Relaxed structures from a DFT study of an adatom of Se on free-standing monolayer 1T-ZrSe2

They can include metastable forms and reference structures, such as a clean host or a free molecule. Learned potentials proposed many of the starting structures, and made any amorphous part.

A slab (Se73Zr36, charge +1, net moment 1 μB), relaxed in HSE06:
109
Lattice="22.7534 0 0 -11.3767 19.705 0 0 0 19" pbc="T T F"
Se 9.466 1.082 7.444
Se 13.286 1.082 7.442
Se 11.376 4.395 7.428
Se 0 17.489 7.448
Se 7.589 4.392 7.481
Se 15.163 4.393 7.476
Se 5.653 7.656 7.54
Se 9.47 7.692 7.467
Se 13.282 7.693 7.465
Se 17.1 7.657 7.536
Se -3.773 10.93 7.524
Se 0.001 10.905 7.537
Se 3.774 10.93 7.526
Se 7.575 10.97 7.511
Se 11.376 10.999 7.509
Se 15.178 10.97 7.509
Se -5.698 14.25 7.532
Se -1.897 14.206 7.486
Se 1.898 14.205 7.487
Se 5.699 14.249 7.533
Se -3.821 17.495 7.503
Se 3.822 17.494 7.502
Se 5.628 1.07 7.586
Se 17.126 1.069 7.58
Se -1.859 7.599 7.645
Se 1.861 7.598 7.647
Se 9.488 14.297 7.6
Se 13.265 14.297 7.6
Se 3.796 4.362 7.661
Se 18.957 4.364 7.653
Se -7.626 17.562 7.659
Se 7.627 17.56 7.657
Se 0.002 4.237 7.947
Se 11.377 17.736 7.92
Se 1.75 1.079 7.982
Se 21.006 1.079 7.979
Zr 9.505 3.285 8.996
Zr 13.247 3.285 8.993
Zr 11.377 6.585 9.004
Zr 13.269 9.87 9.049
Zr -1.896 16.409 9.026
Zr 1.897 16.409 9.026
Zr -3.771 19.688 9.044
Zr 0.001 19.69 8.982
Zr 3.773 19.689 9.04
Zr 5.778 3.286 9.105
Zr 16.974 3.287 9.096
Zr 7.61 6.587 9.058
Zr 15.144 6.587 9.054
Zr -1.892 9.847 9.119
Zr 1.893 9.846 9.121
Zr 5.709 9.882 9.073
Zr 9.484 9.87 9.051
Zr 17.044 9.883 9.07
Zr -3.792 13.13 9.069
Zr 0 13.132 9.062
Zr 3.792 13.13 9.071
Zr 11.377 13.146 9.126
Zr -7.598 13.168 9.103
Zr 7.598 13.168 9.104
Zr -5.69 16.406 9.132
Zr 5.69 16.406 9.132
Zr 3.837 6.622 9.2
Zr 18.917 6.623 9.194
Zr 2.085 3.333 9.345
Zr 20.666 3.334 9.336
Zr 0 6.554 9.312
Zr 9.518 16.454 9.251
Zr 13.235 16.454 9.251
Zr -7.55 19.677 9.279
Zr 7.552 19.678 9.274
Zr 0.001 0.18 9.9
Se 7.685 2.172 10.62
Se 11.378 2.172 10.561
Se 15.071 2.173 10.615
Se 9.513 5.466 10.58
Se 13.242 5.466 10.578
Se 11.377 8.747 10.596
Se 7.607 8.766 10.623
Se 15.148 8.765 10.621
Se -5.672 12.033 10.645
Se 5.672 12.034 10.647
Se -1.893 12.057 10.646
Se 1.893 12.057 10.647
Se -3.747 15.313 10.639
Se 0 15.326 10.603
Se 3.748 15.314 10.639
Se -1.86 18.598 10.587
Se 1.862 18.599 10.586
Se 5.778 5.489 10.674
Se 16.975 5.487 10.668
Se -3.819 8.802 10.696
Se 0 8.823 10.745
Se 3.819 8.803 10.699
Se 9.474 12.021 10.657
Se 13.28 12.02 10.656
Se -7.52 15.271 10.722
Se 7.52 15.272 10.722
Se -5.57 18.579 10.717
Se 5.572 18.581 10.714
Se 4.07 2.183 10.821
Se 18.684 2.185 10.814
Se -1.974 5.559 10.84
Se 1.972 5.561 10.844
Se 11.377 15.269 10.783
Se -9.299 18.469 10.964
Se 9.298 18.471 10.962
Se 1.174 2.025 11.572
Se 21.579 2.028 11.567

A slab (Se73Zr36, charge +1, net moment 1 μB), relaxed in HSE06:
109
Lattice="22.7534 0 0 -11.3767 19.705 0 0 0 19" pbc="T T F"
Se -3.798 10.949 7.247
Se 3.798 10.949 7.247
Se 0 10.952 7.236
Se -1.902 14.244 7.247
Se 1.902 14.244 7.247
Se 5.692 1.121 7.331
Se 9.47 1.095 7.312
Se 13.284 1.095 7.313
Se 17.063 1.119 7.335
Se 0 4.356 7.328
Se 3.791 4.36 7.33
Se 7.578 4.364 7.318
Se 11.377 4.367 7.311
Se 15.176 4.364 7.32
Se 18.962 4.359 7.331
Se 5.696 7.65 7.274
Se 9.486 7.649 7.292
Se 13.268 7.649 7.293
Se 17.058 7.649 7.275
Se -1.895 7.652 7.262
Se 1.894 7.653 7.262
Se 7.596 10.935 7.28
Se 11.377 10.942 7.313
Se 15.158 10.933 7.28
Se -5.706 14.245 7.282
Se 5.705 14.246 7.283
Se 9.504 14.194 7.327
Se 13.249 14.192 7.325
Se -3.815 17.534 7.304
Se 0 17.529 7.278
Se 3.815 17.534 7.306
Se -7.643 17.547 7.399
Se 7.642 17.546 7.397
Se 1.794 1.034 7.526
Se 20.959 1.035 7.526
Se 11.377 17.63 7.579
Zr -3.782 6.586 8.837
Zr 0 6.586 8.844
Zr 3.782 6.587 8.836
Zr -5.675 9.841 8.816
Zr 5.676 9.843 8.815
Zr -1.892 9.861 8.802
Zr 1.892 9.862 8.801
Zr -3.783 13.137 8.81
Zr 0 13.137 8.802
Zr 3.784 13.137 8.81
Zr -1.896 16.412 8.824
Zr 1.896 16.412 8.825
Zr 3.875 0.098 8.867
Zr 18.882 0.094 8.872
Zr -1.906 3.322 8.919
Zr 1.906 3.323 8.917
Zr 5.713 3.336 8.929
Zr 9.488 3.286 8.884
Zr 13.266 3.286 8.885
Zr 17.041 3.335 8.931
Zr 7.591 6.577 8.855
Zr 11.377 6.556 8.871
Zr 15.163 6.576 8.857
Zr 9.473 9.824 8.861
Zr 13.28 9.824 8.862
Zr -7.548 13.095 8.856
Zr 7.548 13.098 8.856
Zr 11.376 13.051 8.943
Zr 9.481 16.291 8.88
Zr 13.271 16.285 8.877
Zr -5.688 16.417 8.874
Zr 5.688 16.418 8.877
Zr -3.759 19.697 8.903
Zr 0.001 19.703 8.856
Zr 3.76 19.697 8.904
Zr 0 0.047 9.308
Se 11.376 2.177 10.437
Se -1.9 5.535 10.437
Se 1.901 5.535 10.436
Se 5.682 5.513 10.439
Se 9.477 5.48 10.431
Se 13.276 5.479 10.432
Se 17.072 5.512 10.44
Se 11.376 8.745 10.424
Se -3.78 8.778 10.387
Se 0 8.786 10.378
Se 3.781 8.778 10.385
Se 7.565 8.757 10.411
Se 15.189 8.757 10.412
Se -5.659 12.026 10.397
Se -1.89 12.045 10.368
Se 1.89 12.045 10.368
Se 5.66 12.026 10.396
Se 9.451 12.003 10.443
Se 13.302 12.003 10.443
Se -7.55 15.261 10.442
Se -3.777 15.309 10.398
Se 0 15.316 10.38
Se 3.777 15.309 10.4
Se 7.55 15.262 10.443
Se -1.884 18.587 10.428
Se 1.883 18.587 10.428
Se 3.817 2.213 10.485
Se 7.6 2.191 10.454
Se 15.153 2.19 10.456
Se 18.937 2.213 10.487
Se 11.377 15.274 10.486
Se -5.674 18.605 10.451
Se 5.673 18.604 10.454
Se 0.001 2.399 10.573
Se -9.19 18.42 10.678
Se 9.197 18.426 10.674
Se 11.392 18.836 11.764

A slab (Se73Zr36), relaxed in HSE06:
109
Lattice="22.7534 0 0 -11.3767 19.705 0 0 0 19" pbc="T T F"
Se 5.66 1.076 7.133
Se 9.475 1.093 7.069
Se 13.279 1.112 7.091
Se 3.767 4.357 7.13
Se 7.576 4.369 7.075
Se 11.393 4.387 7.09
Se -1.887 7.643 7.134
Se 1.878 7.639 7.096
Se 5.689 7.652 7.064
Se 9.502 7.666 7.089
Se 13.292 7.67 7.123
Se 17.079 7.656 7.144
Se -3.791 10.944 7.105
Se -0.005 10.938 7.07
Se 3.794 10.943 7.055
Se 7.608 10.939 7.088
Se 15.173 10.957 7.146
Se -5.698 14.243 7.138
Se -1.904 14.227 7.074
Se 1.905 14.233 7.052
Se 5.719 14.254 7.105
Se -3.819 17.505 7.103
Se -0.001 17.513 7.06
Se 3.829 17.524 7.106
Se 17.056 1.155 7.16
Se -0.023 4.34 7.21
Se 15.2 4.385 7.153
Se 18.994 4.352 7.231
Se 11.402 10.967 7.153
Se 9.534 14.187 7.161
Se 13.27 14.267 7.235
Se -7.624 17.508 7.214
Se 7.677 17.564 7.314
Se 1.735 0.997 7.447
Se 20.995 1.009 7.511
Se 11.378 17.669 7.512
Zr 11.352 0 8.62
Zr 9.479 3.28 8.628
Zr 3.786 6.555 8.65
Zr 7.583 6.562 8.625
Zr 5.682 9.829 8.614
Zr 1.904 9.853 8.627
Zr 0.002 13.134 8.62
Zr 3.792 13.137 8.614
Zr -1.888 16.421 8.634
Zr 1.9 16.414 8.617
Zr 18.834 0.139 8.738
Zr 5.696 3.284 8.671
Zr 13.261 3.288 8.677
Zr -3.765 6.579 8.713
Zr 0.022 6.568 8.72
Zr 11.371 6.561 8.669
Zr 15.167 6.587 8.701
Zr 9.481 9.833 8.674
Zr 13.292 9.835 8.702
Zr -5.667 9.859 8.68
Zr -1.884 9.854 8.662
Zr -7.556 13.146 8.717
Zr -3.782 13.142 8.665
Zr 7.556 13.088 8.684
Zr 9.545 16.237 8.739
Zr -5.674 16.435 8.726
Zr 5.7 16.424 8.721
Zr -3.808 19.701 8.655
Zr 3.735 19.699 8.685
Zr 3.778 0.016 8.761
Zr 1.909 3.263 8.757
Zr 17.038 3.351 8.79
Zr 11.423 13.071 8.793
Zr -1.873 3.298 8.855
Zr -9.452 16.423 8.857
Zr 11.328 19.672 9.457
Se 7.608 2.193 10.211
Se 11.359 2.179 10.204
Se 5.707 5.489 10.208
Se 9.472 5.466 10.202
Se 13.261 5.475 10.241
Se 7.569 8.742 10.2
Se 11.375 8.74 10.24
Se 0.022 8.794 10.228
Se 3.801 8.774 10.192
Se 1.903 12.046 10.181
Se 5.658 12.014 10.202
Se -1.867 12.052 10.211
Se -3.746 15.318 10.234
Se 0.012 15.321 10.184
Se 3.761 15.303 10.209
Se -1.874 18.603 10.199
Se 1.862 18.591 10.205
Se 3.859 2.225 10.303
Se 15.121 2.187 10.263
Se 1.94 5.543 10.276
Se 17.061 5.519 10.304
Se -1.89 5.555 10.33
Se -3.772 8.788 10.252
Se 15.186 8.763 10.264
Se -5.648 12.036 10.254
Se 9.458 11.993 10.264
Se 13.314 12.008 10.306
Se 7.535 15.227 10.277
Se -7.508 15.283 10.335
Se -5.604 18.606 10.281
Se 5.582 18.611 10.277
Se 18.909 2.21 10.386
Se 11.372 15.264 10.389
Se 0.065 2.466 10.499
Se 9.056 18.361 10.475
Se -9.206 18.522 10.502
Se 10.597 19.251 11.948

A slab (Se73Zr36, charge -1, net moment 1 μB), relaxed in HSE06:
109
Lattice="22.7534 0 0 -11.3767 19.705 0 0 0 19" pbc="T T F"
Se 9.485 7.661 7.328
Se 7.572 4.344 7.382
Se 11.384 4.348 7.389
Se 3.794 4.378 7.438
Se 5.66 7.669 7.364
Se 13.304 7.673 7.389
Se 3.741 10.976 7.434
Se 7.565 10.969 7.364
Se 11.401 10.976 7.382
Se 9.482 14.232 7.438
Se 5.624 1.035 7.541
Se 9.478 1.041 7.464
Se 13.334 1.042 7.534
Se 15.162 4.383 7.467
Se 1.81 7.635 7.51
Se 17.143 7.637 7.536
Se -3.767 10.949 7.54
Se -0.041 10.949 7.524
Se 15.215 10.976 7.466
Se -1.905 14.236 7.537
Se -5.676 14.262 7.549
Se 1.873 14.265 7.522
Se 5.669 14.319 7.508
Se 13.293 14.317 7.541
Se -3.814 17.49 7.548
Se 0.01 17.493 7.538
Se -1.902 7.619 7.632
Se 3.827 17.542 7.629
Se -7.621 17.537 7.658
Se 1.73 0.979 7.832
Se 17.244 0.992 7.825
Se -0.193 4.269 7.822
Se 19.14 4.276 7.827
Se 7.584 17.738 7.819
Se 11.394 17.717 7.832
Se 20.874 1.087 8.117
Zr 9.493 3.281 8.948
Zr 7.587 6.57 8.893
Zr 11.376 6.569 8.904
Zr 13.281 9.844 8.949
Zr 5.685 9.856 8.919
Zr 9.481 9.851 8.893
Zr 1.946 3.312 9.005
Zr 5.715 3.28 9.011
Zr 13.275 3.281 9.016
Zr 3.793 6.587 8.987
Zr 15.172 6.569 9.018
Zr 1.885 9.852 9.031
Zr 3.788 13.147 9.029
Zr 7.569 13.129 8.986
Zr 11.392 13.117 9.011
Zr 9.481 16.368 9.007
Zr 17.05 3.293 9.055
Zr -5.679 9.845 9.063
Zr -1.898 9.827 9.137
Zr -7.579 13.141 9.066
Zr -3.79 13.135 9.11
Zr -0.001 13.137 9.092
Zr -1.894 16.419 9.108
Zr 1.917 16.435 9.134
Zr -3.793 19.698 9.064
Zr 0.011 19.701 9.061
Zr 3.777 0.025 9.236
Zr 15.201 0.029 9.215
Zr 0.003 6.532 9.204
Zr 18.952 6.526 9.218
Zr -5.706 16.431 9.158
Zr 5.721 16.437 9.2
Zr 13.244 16.422 9.236
Zr 22.695 0.034 9.819
Zr 19.077 0.052 9.826
Zr 20.871 3.158 9.83
Se 5.735 5.512 10.513
Se 9.475 5.499 10.474
Se 13.218 5.505 10.533
Se 11.351 8.75 10.474
Se 3.833 8.778 10.539
Se 7.594 8.753 10.46
Se 5.691 11.997 10.538
Se 9.47 11.983 10.513
Se 7.614 2.225 10.567
Se 11.335 2.221 10.567
Se 2.015 5.545 10.646
Se 15.12 8.777 10.569
Se -5.703 12.032 10.64
Se 1.915 12.032 10.611
Se 13.256 11.999 10.567
Se 7.579 15.188 10.644
Se -1.894 18.628 10.638
Se 15.051 2.247 10.674
Se 3.889 2.272 10.661
Se 16.955 5.545 10.676
Se -3.823 8.806 10.697
Se 0.039 8.806 10.682
Se -1.891 12.055 10.668
Se 11.354 15.202 10.661
Se -7.559 15.268 10.713
Se -3.775 15.317 10.681
Se -0.008 15.316 10.667
Se 3.77 15.269 10.679
Se -5.625 18.617 10.712
Se 1.839 18.612 10.694
Se -1.891 5.62 10.914
Se -9.342 18.53 10.947
Se 5.564 18.533 10.91
Se 18.516 2.443 11.018
Se 0.461 2.532 11.04
Se 9.412 18.044 11.038
Se 21.089 0.975 11.672

A slab (Se73Zr36), relaxed in HSE06:
109
Lattice="22.7534 0 0 -11.3767 19.705 0 0 0 19" pbc="T T F"
Se 7.583 10.929 7.441
Se 9.444 1.078 7.534
Se 13.277 1.084 7.54
Se 7.549 4.342 7.548
Se 11.378 4.348 7.518
Se 9.485 7.631 7.477
Se 13.299 7.629 7.513
Se 5.69 7.652 7.488
Se -3.798 10.919 7.54
Se -0.047 10.922 7.508
Se 3.76 10.93 7.453
Se 11.39 10.93 7.478
Se 15.179 10.932 7.519
Se -5.709 14.242 7.535
Se -1.936 14.232 7.496
Se 1.858 14.234 7.456
Se 5.67 14.238 7.454
Se 9.474 14.207 7.491
Se -3.842 17.525 7.544
Se -0.038 17.52 7.496
Se 3.773 17.539 7.51
Se 15.211 4.341 7.598
Se 1.835 7.615 7.581
Se 17.101 7.617 7.598
Se 13.27 14.251 7.551
Se 7.578 17.563 7.584
Se 5.603 1.087 7.651
Se 17.106 1.094 7.653
Se 3.774 4.38 7.658
Se -1.892 7.599 7.651
Se 11.35 17.502 7.66
Se -7.637 17.564 7.652
Se 1.762 1.151 7.946
Se 19.136 4.258 7.905
Se 20.903 1.214 7.974
Se -0.096 4.25 7.97
Zr 9.482 9.833 9.017
Zr 1.878 9.867 9.049
Zr 5.686 9.863 9.008
Zr -0.023 13.129 9.033
Zr 3.765 13.133 8.993
Zr 7.558 13.104 9.01
Zr 1.874 16.415 9.034
Zr 9.506 3.276 9.081
Zr 13.296 3.267 9.111
Zr 11.382 6.55 9.056
Zr 3.826 6.632 9.102
Zr 7.601 6.569 9.066
Zr 15.166 6.55 9.122
Zr -1.923 9.847 9.136
Zr 13.274 9.828 9.058
Zr 17.075 9.812 9.112
Zr -3.809 13.128 9.08
Zr 11.368 13.094 9.069
Zr 15.172 13.09 9.083
Zr 9.426 16.33 9.107
Zr -5.703 16.414 9.123
Zr -1.91 16.41 9.071
Zr 5.65 16.4 9.051
Zr -3.81 19.692 9.122
Zr -0.018 19.696 9.08
Zr 3.768 19.702 9.137
Zr 5.746 3.282 9.207
Zr 17.105 3.288 9.241
Zr 18.959 6.503 9.237
Zr 13.288 16.343 9.208
Zr 2.02 3.411 9.329
Zr -0.02 6.601 9.262
Zr 11.311 19.504 9.334
Zr -7.605 19.698 9.313
Zr 7.53 19.676 9.264
Zr -1.747 3.18 9.885
Se 9.487 5.476 10.629
Se 11.356 8.749 10.603
Se 3.81 8.835 10.622
Se 7.579 8.775 10.589
Se 5.658 12.039 10.57
Se 9.445 12.007 10.59
Se 13.257 12.006 10.631
Se -1.897 12.07 10.643
Se 1.889 12.063 10.592
Se 7.509 15.242 10.624
Se -0.013 15.313 10.608
Se 3.751 15.291 10.592
Se 1.853 18.567 10.643
Se 7.626 2.176 10.703
Se 11.352 2.169 10.652
Se 15.086 2.152 10.723
Se 5.729 5.53 10.676
Se 13.243 5.468 10.658
Se -3.817 8.819 10.721
Se 15.142 8.757 10.658
Se 0.018 8.853 10.714
Se -5.698 12.044 10.654
Se 11.331 15.233 10.678
Se -7.568 15.268 10.705
Se -3.79 15.309 10.652
Se 5.596 18.518 10.716
Se -5.644 18.566 10.748
Se -1.898 18.588 10.651
Se 3.889 2.199 10.84
Se 17.007 5.489 10.773
Se 2.011 5.701 10.813
Se 9.322 18.368 10.817
Se -9.456 18.493 10.842
Se -1.939 5.685 10.95
Se 18.743 2.092 10.952
Se 22.011 1.241 11.559
Se 0.434 3.278 11.557

A slab (Se73Zr36, charge -2), relaxed in HSE06:
109
Lattice="22.7534 0 0 -11.3767 19.705 0 0 0 19" pbc="T T F"
Se 7.573 4.335 7.336
Se 11.394 4.335 7.332
Se 5.649 7.67 7.334
Se 9.483 7.662 7.265
Se 13.32 7.671 7.332
Se 7.559 10.979 7.335
Se 11.409 10.98 7.336
Se 9.483 1.025 7.428
Se 3.788 4.371 7.437
Se 15.18 4.373 7.434
Se 3.738 10.979 7.428
Se 15.231 10.98 7.429
Se 9.486 14.24 7.437
Se 5.615 1.023 7.521
Se 13.353 1.023 7.515
Se 1.8 7.63 7.517
Se 17.168 7.631 7.515
Se -3.752 10.944 7.525
Se -0.032 10.944 7.524
Se -1.893 14.23 7.524
Se -5.668 14.262 7.528
Se 1.884 14.262 7.524
Se 5.67 14.332 7.517
Se 13.299 14.332 7.521
Se -3.808 17.483 7.528
Se 0.023 17.483 7.525
Se -1.891 7.611 7.646
Se 3.84 17.538 7.646
Se -7.622 17.538 7.652
Se 1.705 0.97 7.873
Se 17.267 0.971 7.866
Se -0.199 4.267 7.868
Se 19.17 4.267 7.866
Se 7.582 17.745 7.868
Se 11.39 17.745 7.873
Se 20.863 1.092 8.227
Zr 7.584 6.565 8.833
Zr 11.382 6.566 8.828
Zr 9.483 9.855 8.833
Zr 9.482 3.281 8.895
Zr 5.688 9.852 8.896
Zr 13.277 9.853 8.896
Zr 7.579 -0.002 9.039
Zr 11.392 -0.001 9.037
Zr 5.685 3.279 8.979
Zr 13.282 3.279 8.972
Zr 17.065 3.285 9.047
Zr 3.788 6.561 8.973
Zr 15.178 6.563 8.972
Zr -5.68 9.841 9.037
Zr 1.895 9.841 9.038
Zr -7.585 13.143 9.04
Zr 3.802 13.144 9.038
Zr 7.588 13.144 8.973
Zr 11.38 13.143 8.978
Zr 1.903 3.285 9.052
Zr -1.894 9.823 9.137
Zr -3.79 13.135 9.091
Zr 0.006 13.134 9.087
Zr -5.711 16.434 9.143
Zr -1.893 16.421 9.091
Zr 1.924 16.435 9.136
Zr 9.484 16.415 9.052
Zr 3.761 0.028 9.239
Zr 15.212 0.029 9.232
Zr 0.009 6.52 9.235
Zr 18.958 6.517 9.232
Zr 5.736 16.438 9.235
Zr 13.232 16.435 9.239
Zr 19.08 0.065 9.965
Zr 22.645 0.063 9.97
Zr 20.861 3.15 9.965
Se 9.485 5.502 10.411
Se 7.614 8.741 10.412
Se 11.354 8.74 10.411
Se 7.634 2.228 10.526
Se 11.337 2.229 10.523
Se 5.757 5.511 10.482
Se 13.21 5.51 10.478
Se 3.853 8.774 10.524
Se 15.115 8.773 10.523
Se 5.706 11.982 10.524
Se 9.483 11.964 10.483
Se 13.264 11.98 10.526
Se -5.703 12.028 10.614
Se 1.919 12.029 10.612
Se -1.891 18.631 10.614
Se 3.943 2.258 10.668
Se 15.027 2.258 10.66
Se 2.033 5.562 10.664
Se 16.935 5.563 10.66
Se -3.829 8.819 10.69
Se 0.045 8.819 10.692
Se -1.891 12.059 10.659
Se 7.577 15.164 10.664
Se 11.393 15.162 10.668
Se -7.545 15.255 10.697
Se -3.77 15.314 10.662
Se -0.011 15.314 10.659
Se 3.762 15.257 10.692
Se -5.607 18.612 10.696
Se 1.825 18.613 10.69
Se -1.893 5.658 10.959
Se -9.314 18.515 10.964
Se 5.531 18.516 10.959
Se 0.533 2.494 11.079
Se 18.435 2.494 11.073
Se 9.485 17.997 11.078
Se 20.859 1.094 11.735

A slab (Se73Zr36, charge +2), relaxed in rev-vdW-DF2:
109
Lattice="22.6628 0 0 -11.3314 19.6266 0 0 0 19" pbc="T T F"
Se -1.9 7.637 7.218
Se 1.9 7.637 7.219
Se -3.794 10.917 7.216
Se 0 10.935 7.2
Se 3.794 10.917 7.216
Se 7.57 10.863 7.25
Se 15.092 10.863 7.25
Se 9.461 14.076 7.223
Se 13.201 14.076 7.224
Se -5.686 14.197 7.244
Se -1.897 14.214 7.234
Se 1.896 14.214 7.234
Se 5.685 14.197 7.243
Se 5.715 1.144 7.327
Se 16.947 1.144 7.325
Se 0 4.363 7.263
Se 3.813 4.356 7.309
Se 18.849 4.356 7.308
Se 5.697 7.61 7.271
Se 9.457 7.575 7.317
Se 13.204 7.576 7.317
Se 16.964 7.61 7.269
Se 11.331 10.833 7.267
Se -3.799 17.5 7.334
Se -0.001 17.498 7.327
Se 3.798 17.5 7.332
Se 9.431 1.095 7.402
Se 13.23 1.095 7.401
Se 7.573 4.332 7.374
Se 11.33 4.323 7.399
Se 15.089 4.332 7.373
Se -7.631 17.498 7.371
Se 7.631 17.498 7.37
Se 1.792 1.056 7.458
Se 20.871 1.055 7.457
Se 11.331 17.573 7.499
Zr 3.899 0.139 8.808
Zr 18.762 0.14 8.807
Zr -3.768 6.582 8.828
Zr 0 6.586 8.807
Zr 3.767 6.582 8.829
Zr -5.65 9.801 8.814
Zr -1.884 9.838 8.778
Zr 1.883 9.838 8.778
Zr 5.649 9.8 8.815
Zr -7.514 13.018 8.827
Zr 7.513 13.018 8.827
Zr -3.771 13.089 8.803
Zr 0 13.094 8.806
Zr 3.77 13.089 8.803
Zr 9.476 16.151 8.764
Zr 13.186 16.151 8.765
Zr -1.91 3.356 8.872
Zr 1.909 3.356 8.873
Zr 7.563 6.551 8.914
Zr 15.099 6.551 8.912
Zr 9.432 9.762 8.872
Zr 13.23 9.762 8.872
Zr 11.331 12.944 8.879
Zr -5.689 16.341 8.863
Zr -1.897 16.341 8.853
Zr 1.895 16.341 8.852
Zr 5.688 16.341 8.861
Zr 5.695 3.348 8.994
Zr 9.45 3.275 9.01
Zr 13.212 3.275 9.009
Zr 16.967 3.349 8.992
Zr 11.331 6.521 8.956
Zr -3.731 19.615 9.004
Zr -0.001 19.623 8.973
Zr 3.729 19.615 9.002
Zr 0 0.138 9.202
Se -1.879 5.527 10.435
Se 1.878 5.527 10.436
Se -3.754 8.759 10.402
Se -0.001 8.764 10.374
Se 3.753 8.759 10.403
Se -5.645 11.989 10.409
Se -1.888 12.004 10.382
Se 1.887 12.004 10.382
Se 5.644 11.99 10.409
Se 9.421 11.959 10.437
Se 13.241 11.959 10.437
Se -7.568 15.199 10.418
Se -3.795 15.25 10.426
Se 7.567 15.2 10.417
Se 11.331 15.169 10.429
Se 0 15.25 10.424
Se 3.794 15.25 10.425
Se 3.76 2.196 10.492
Se 18.902 2.196 10.49
Se -0.001 2.421 10.546
Se 5.628 5.511 10.501
Se 9.426 5.476 10.543
Se 13.237 5.476 10.542
Se 17.034 5.511 10.499
Se 7.525 8.741 10.458
Se 11.331 8.73 10.48
Se 15.137 8.74 10.457
Se -5.76 18.535 10.486
Se -1.898 18.49 10.536
Se 1.898 18.49 10.535
Se 5.759 18.535 10.484
Se 7.537 2.18 10.563
Se 11.331 2.161 10.578
Se 15.126 2.18 10.561
Se -9.287 18.264 10.668
Se 9.286 18.264 10.666
Se 11.33 18.851 11.8

A slab (Se73Zr36, charge +1, net moment 1 μB), relaxed in rev-vdW-DF2:
109
Lattice="22.6628 0 0 -11.3314 19.6266 0 0 0 19" pbc="T T F"
Se 3.776 10.89 7.041
Se 1.892 14.172 7.032
Se -0.009 17.446 7.04
Se 5.642 1.075 7.124
Se 9.442 1.094 7.059
Se 13.229 1.113 7.079
Se 3.757 4.341 7.124
Se 7.545 4.351 7.076
Se 11.349 4.374 7.092
Se -1.884 7.609 7.135
Se 1.867 7.603 7.09
Se 5.674 7.622 7.059
Se 9.468 7.633 7.091
Se 13.242 7.638 7.133
Se -3.784 10.896 7.106
Se -0.012 10.89 7.062
Se 7.582 10.892 7.077
Se 9.506 14.131 7.148
Se -5.678 14.184 7.133
Se -1.902 14.166 7.061
Se 5.693 14.187 7.076
Se -3.81 17.435 7.088
Se 3.804 17.457 7.076
Se 16.993 1.16 7.152
Se -0.028 4.319 7.205
Se 18.917 4.333 7.236
Se 15.145 4.367 7.16
Se 17.01 7.623 7.154
Se 11.359 10.925 7.156
Se 15.111 10.912 7.152
Se 13.218 14.212 7.232
Se -7.601 17.439 7.204
Se 7.634 17.488 7.259
Se 1.732 0.994 7.425
Se 20.924 1 7.499
Se 11.331 17.614 7.496
Zr 11.305 -0.001 8.63
Zr 7.553 6.539 8.649
Zr 1.901 9.817 8.639
Zr 5.658 9.785 8.628
Zr -0.005 13.078 8.627
Zr 3.774 13.086 8.614
Zr 1.895 16.345 8.612
Zr -1.874 16.355 8.636
Zr 18.762 0.118 8.729
Zr 5.68 3.274 8.697
Zr 9.446 3.266 8.65
Zr 13.213 3.277 8.696
Zr -3.757 6.549 8.741
Zr 0.021 6.544 8.739
Zr 3.766 6.524 8.662
Zr 11.325 6.534 8.699
Zr 15.105 6.558 8.734
Zr -5.645 9.818 8.71
Zr -1.876 9.81 8.682
Zr 9.45 9.795 8.694
Zr 13.24 9.796 8.731
Zr 7.521 13.03 8.677
Zr -7.534 13.093 8.737
Zr -3.772 13.088 8.682
Zr 9.492 16.183 8.729
Zr -5.647 16.368 8.736
Zr 5.678 16.356 8.707
Zr -3.795 19.621 8.661
Zr 3.717 19.618 8.681
Zr 3.767 0.017 8.769
Zr 1.903 3.248 8.766
Zr 16.976 3.327 8.829
Zr 11.371 13.028 8.822
Zr -1.868 3.287 8.878
Zr -9.414 16.357 8.875
Zr 11.283 19.595 9.459
Se 11.315 2.163 10.243
Se 9.435 5.441 10.25
Se 3.786 8.748 10.23
Se 7.536 8.711 10.241
Se -1.856 12.009 10.249
Se 1.896 12 10.211
Se 5.637 11.979 10.231
Se 3.741 15.241 10.226
Se 0.011 15.263 10.211
Se -1.859 18.524 10.23
Se 1.864 18.51 10.232
Se 3.84 2.213 10.339
Se 7.581 2.178 10.252
Se 15.058 2.164 10.304
Se 13.209 5.446 10.292
Se 1.938 5.527 10.316
Se 5.683 5.468 10.252
Se 11.326 8.709 10.29
Se 15.124 8.729 10.317
Se -3.753 8.756 10.302
Se 0.022 8.76 10.268
Se -5.621 11.994 10.3
Se 9.41 11.953 10.3
Se 7.494 15.178 10.295
Se -3.731 15.261 10.267
Se -5.571 18.532 10.316
Se 5.566 18.52 10.297
Se 18.842 2.176 10.42
Se -1.879 5.53 10.377
Se 16.998 5.494 10.358
Se 13.261 11.967 10.353
Se -7.478 15.227 10.374
Se 11.311 15.222 10.417
Se 0.075 2.469 10.536
Se 8.988 18.267 10.535
Se -9.155 18.45 10.537
Se 10.586 19.205 11.968
